Relaxed surfaces of MgCu4La (F-43m)

Miller indices refer to the conventional cell with roughly a = 7.3 Å. A slab's termination, or an adsorbate's site, needn't be the most stable one. Unless it was free, the lattice is the bulk crystal's, which may come from another functional.

A (111) slab (16 Cu, 4 La and 4 Mg atoms), relaxed in r2SCAN with the first 12 atoms held:
24
Lattice="5.1889 0 0 -2.5944 4.4937 0 0 0 30.9856" pbc="T T F"
La 0 0 12.057
Cu 2.594 1.498 12.623
Mg 0 2.996 13.116
Cu 1.328 0.766 14.692
Cu 3.861 0.766 14.692
Cu 2.594 2.961 14.692
La 0 2.996 16.293
Cu 0 0 16.86
Mg 2.594 1.498 17.353
Cu 0 1.463 18.929
Cu -1.328 3.762 18.929
Cu 1.328 3.762 18.929
La 2.594 1.498 7.704
Cu 0 2.996 8.484
Mg 0 0 8.932
Cu 2.594 0.001 10.436
Cu 1.298 2.247 10.436
Cu 3.891 2.247 10.436
La 2.594 1.498 20.53
Cu 0 2.996 21.04
Mg 0 0 22.107
Cu 2.594 0.008 23.015
Cu 1.304 2.243 23.015
Cu 3.885 2.243 23.015

A (111) slab (32 Cu, 8 La and 8 Mg atoms), relaxed in r2SCAN with the first 26 atoms held:
48
Lattice="5.1889 0 0 0 8.9874 0 0 0 32.5868" pbc="T T F"
Mg 0 2.996 12.057
Mg 2.594 7.49 12.057
Cu 1.328 0.766 13.633
Cu 3.861 0.766 13.633
Cu 2.594 2.961 13.633
Cu 1.267 5.26 13.633
Cu 3.922 5.26 13.633
Cu 0 7.454 13.633
La 0 2.996 15.234
La 2.594 7.49 15.234
Cu 0 0 15.801
Cu 2.594 4.494 15.801
Mg 2.594 1.498 16.293
Mg 0 5.992 16.293
Cu 0 1.463 17.87
Cu 1.328 3.762 17.87
Cu 3.861 3.762 17.87
Cu 2.594 5.957 17.87
Cu 1.267 8.256 17.87
Cu 3.922 8.256 17.87
La 2.594 1.498 19.471
La 0 5.992 19.471
Cu 0 2.996 20.038
Cu 2.594 7.49 20.038
Mg 0 0 20.53
Mg 2.594 4.494 20.53
Mg 0 8.986 8.045
Cu 2.594 8.982 9.384
Cu 1.25 2.152 9.48
Cu 3.939 2.152 9.48
Cu 1.263 6.842 9.489
Cu 3.926 6.842 9.489
Cu 0 4.456 9.556
La 2.594 4.502 10.888
La 0 0 11.068
Cu 2.594 1.522 11.604
Cu 0 5.977 11.604
Cu 2.594 8.922 21.994
Cu 1.263 2.324 22.056
Cu 3.926 2.324 22.056
Cu 0 4.474 22.134
Cu 1.345 6.74 22.083
Cu 3.844 6.74 22.083
La 0 0.239 23.861
Cu 2.594 1.341 23.938
La 2.594 4.33 23.883
Cu 0 6.234 24.037
Mg 2.594 7.476 24.549

A (311) slab (20 Cu, 5 La and 5 Mg atoms), relaxed in r2SCAN with the first 11 atoms held:
30
Lattice="5.1889 0 0 -2.5944 8.6048 0 0 0 25.8795" pbc="T T F"
Cu 2.594 5.439 11.422
Mg 2.594 0.782 12.245
Cu 1.328 3.529 12.502
Cu 3.861 3.529 12.502
Cu 2.594 7.841 12.554
La 0 6.258 12.798
Cu 0 1.528 13.634
Mg 2.594 5.476 14.458
Cu -1.328 8.223 14.715
Cu 1.328 8.223 14.715
Cu 0 3.93 14.767
Mg 0 0.151 7.856
La 2.594 5.401 8.123
Cu 1.256 2.646 8.336
Cu 3.933 2.646 8.336
Cu 0 7.088 8.308
Cu 2.594 0.721 9.2
Mg 0 4.716 9.978
Cu -1.322 7.38 10.301
Cu 1.322 7.38 10.301
Cu 2.594 3.24 10.356
La 0 1.548 10.644
La 2.594 2.314 15.006
Cu 0 6.312 15.886
Cu -1.292 4.374 16.796
Cu 1.292 4.374 16.796
Cu 2.594 0.094 16.851
Mg 0 1.851 16.986
La 2.594 7.052 17.336
Cu 2.594 2.437 17.739

A (100) slab (32 Cu, 8 La and 8 Mg atoms), relaxed in r2SCAN:
48
Lattice="7.3382 0 0 0 7.3382 0 0 0 30.3164" pbc="T T F"
Mg 0 0 8.088
Cu 4.745 0.808 9
Cu 6.53 2.593 9
Cu 0.808 4.745 9
Cu 2.593 6.53 9
La 2.083 2.083 9.375
La 5.255 5.255 9.375
Cu 6.478 0.86 10.678
Cu 4.625 2.713 10.659
Cu 2.713 4.625 10.659
Cu 0.86 6.478 10.678
Mg 3.669 0 11.428
Mg 0 3.669 11.428
Cu 1.005 1.005 12.373
Cu 2.735 2.735 12.405
Cu 4.603 4.603 12.405
Cu 6.333 6.333 12.373
La 5.54 1.798 13.346
La 1.798 5.54 13.346
Cu 2.743 0.953 14.222
Cu 0.953 2.743 14.222
Cu 6.385 4.595 14.222
Cu 4.595 6.385 14.222
Mg 3.669 3.669 15.104
Mg 0 0 15.213
Cu 4.622 0.926 16.094
Cu 6.412 2.716 16.094
Cu 0.926 4.622 16.094
Cu 2.716 6.412 16.094
La 1.871 1.871 16.97
La 5.467 5.467 16.97
Cu 6.404 0.934 17.911
Cu 4.674 2.664 17.944
Cu 2.664 4.674 17.944
Cu 0.934 6.404 17.911
Mg 3.669 0 18.889
Mg 0 3.669 18.889
Cu 2.809 2.809 19.639
Cu 4.529 4.529 19.639
Cu 0.956 0.956 19.657
Cu 6.382 6.382 19.657
La 5.752 1.586 20.942
La 1.586 5.752 20.942
Cu 2.861 1.076 21.317
Cu 1.076 2.861 21.317
Cu 6.262 4.477 21.317
Cu 4.477 6.262 21.317
Mg 3.669 3.669 22.229

A (110) slab (20 Cu, 5 La and 5 Mg atoms), relaxed in r2SCAN:
30
Lattice="5.1889 0 0 0 7.3382 0 0 0 28.5514" pbc="T T F"
Cu 0 2.634 8.154
Mg 2.594 3.2 8.594
La 0 5.528 8.881
Cu 1.29 0.899 9.301
Cu 3.899 0.899 9.301
Cu 2.594 6.402 10.412
Cu 0 2.825 10.491
Cu 1.292 4.701 11.639
Cu 3.897 4.701 11.639
Mg 0 7.324 11.61
La 2.594 1.951 11.705
Cu 2.594 6.434 12.949
Cu 0 2.788 13.04
Cu 1.278 0.986 14.276
Cu 3.911 0.986 14.276
Mg 2.594 3.754 14.276
La 0 5.577 14.276
Cu 0 2.788 15.511
Cu 2.594 6.434 15.603
La 2.594 1.951 16.846
Cu 1.292 4.701 16.913
Cu 3.897 4.701 16.913
Mg 0 7.324 16.941
Cu 0 2.825 18.06
Cu 2.594 6.402 18.14
Cu 1.29 0.899 19.25
Cu 3.899 0.899 19.25
La 0 5.528 19.67
Mg 2.594 3.2 19.957
Cu 0 2.634 20.397

A (331) slab (28 Cu, 7 La and 7 Mg atoms), relaxed in r2SCAN with the first 15 atoms held:
42
Lattice="5.1889 0 0 2.5944 11.3089 0 0 0 27.1894" pbc="T T F"
Cu 1.328 5.675 11.813
Cu 3.861 5.675 11.813
Cu 5.189 11.295 11.853
La 2.594 2.976 12.45
Cu 2.594 7.71 12.635
Mg 5.189 1.19 12.87
Cu 5.189 4.152 13.536
Cu 3.922 9.842 13.497
Cu 6.456 9.842 13.497
La 5.189 7.142 14.133
Cu 2.594 0.567 14.319
Mg 2.594 5.357 14.554
Cu 1.267 2.699 15.18
Cu 3.922 2.699 15.18
Cu 2.594 8.319 15.22
Mg 5.189 0.107 8.067
Cu 3.882 8.754 8.703
Cu 6.495 8.754 8.703
Cu 5.189 2.866 8.754
La 5.189 5.862 8.967
Mg 2.594 3.522 9.064
Cu 5.189 10.773 9.292
Cu 1.289 1.411 10.187
Cu 3.9 1.411 10.187
Cu 2.594 7.054 10.157
La 2.594 10.057 10.847
Cu 5.189 3.564 11.038
Mg 5.189 8.203 11.146
La 5.189 0.034 15.82
Cu 5.189 4.705 15.933
Mg 5.189 9.479 16.286
Cu 2.594 1.173 16.788
Cu 3.863 6.868 16.84
Cu 6.515 6.868 16.84
La 2.594 4.172 17.682
Cu 2.594 8.818 17.658
Cu 5.189 5.279 18.281
Cu 3.897 10.819 18.404
Cu 6.481 10.819 18.404
Mg 5.189 2.14 18.537
Cu 2.594 1.437 19.098
La 5.189 8.149 19.187

A (210) slab (28 Cu, 7 La and 7 Mg atoms), relaxed in r2SCAN with the first 15 atoms held:
42
Lattice="7.3382 0 0 -3.6691 8.2043 0 0 0 26.7255" pbc="T T F"
Cu 0.939 3.702 11.541
Cu 2.73 7.823 11.502
Mg 0 6.563 11.922
Cu 4.608 1.221 12.304
Cu 2.73 5.304 12.342
La -1.835 4.102 12.743
Cu 2.73 2.9 13.143
Cu -2.73 6.983 13.182
Mg 0 1.641 13.563
Cu 0.939 4.503 13.944
Cu 2.73 0.381 13.983
La 1.835 7.384 14.383
Cu 4.608 2.061 14.823
Cu -0.939 6.182 14.784
Mg 3.669 4.923 15.204
La 5.519 2.574 7.843
Mg -3.35 8.15 8.503
Cu 2.757 1.308 8.573
Cu 4.691 5.388 8.565
Cu 0.857 2.777 9.134
La 1.752 5.746 9.189
Cu -0.949 7.005 9.239
Cu 4.666 0.426 9.867
Cu -0.854 4.5 9.889
Mg 3.636 3.344 10.285
Cu 6.336 2.033 10.688
Cu 4.535 6.164 10.792
La 1.82 0.834 11.149
Cu -2.715 7.707 15.573
Cu -0.941 3.725 15.653
La 1.892 2.36 15.954
Cu 0.881 5.343 16.33
Cu 6.379 1.295 16.452
Cu 4.663 2.921 17.201
Cu 2.792 6.991 17.209
Mg 4.046 0.147 17.395
Cu 2.757 4.495 17.81
Cu 0.919 0.523 17.877
La -1.892 5.829 17.881
Mg 0.115 3.169 18.431
Cu 2.668 2.165 18.581
Cu 1.021 5.938 18.582

A (211) slab (28 Cu, 7 La and 7 Mg atoms), relaxed in r2SCAN with the first 18 atoms held:
42
Lattice="5.1889 0 0 0 12.7101 0 0 0 25.429" pbc="T T F"
Cu 1.328 6.897 10.816
Cu 3.861 6.897 10.816
Mg 0 0 11.582
Cu 0 4.729 11.582
La 0 9.533 11.582
Cu 2.594 11.134 11.617
Cu 1.267 2.66 12.314
Cu 3.922 2.66 12.314
Cu 2.594 0.492 13.08
La 2.594 5.296 13.08
Cu 0 6.897 13.115
Mg 2.594 8.473 13.08
Cu 1.328 11.134 13.812
Cu 3.861 11.134 13.812
La 0 1.059 14.578
Cu 2.594 2.66 14.613
Mg 0 4.237 14.578
Cu 0 8.966 14.578
Cu 1.319 2.651 8.096
Cu 3.87 2.651 8.096
La 0 5.356 8.383
Mg 0 8.702 8.575
Cu 0 0.541 8.778
Cu 2.594 6.987 8.777
Cu 1.236 11.111 9.423
Cu 3.953 11.111 9.423
Cu 2.594 9.077 9.975
La 2.594 1.042 10.085
Mg 2.594 4.293 10.057
Cu 0 2.752 10.174
Cu 1.238 6.847 15.311
Cu 3.951 6.847 15.311
Cu 2.594 4.726 16.112
La 2.594 9.615 16.134
Cu 0 11.116 16.068
Mg 2.594 0.251 16.488
Cu 1.311 2.689 16.712
Cu 3.878 2.689 16.712
Cu 0 0.603 17.281
Cu 2.594 6.916 17.358
Mg 0 8.308 17.462
La 0 5.125 17.731
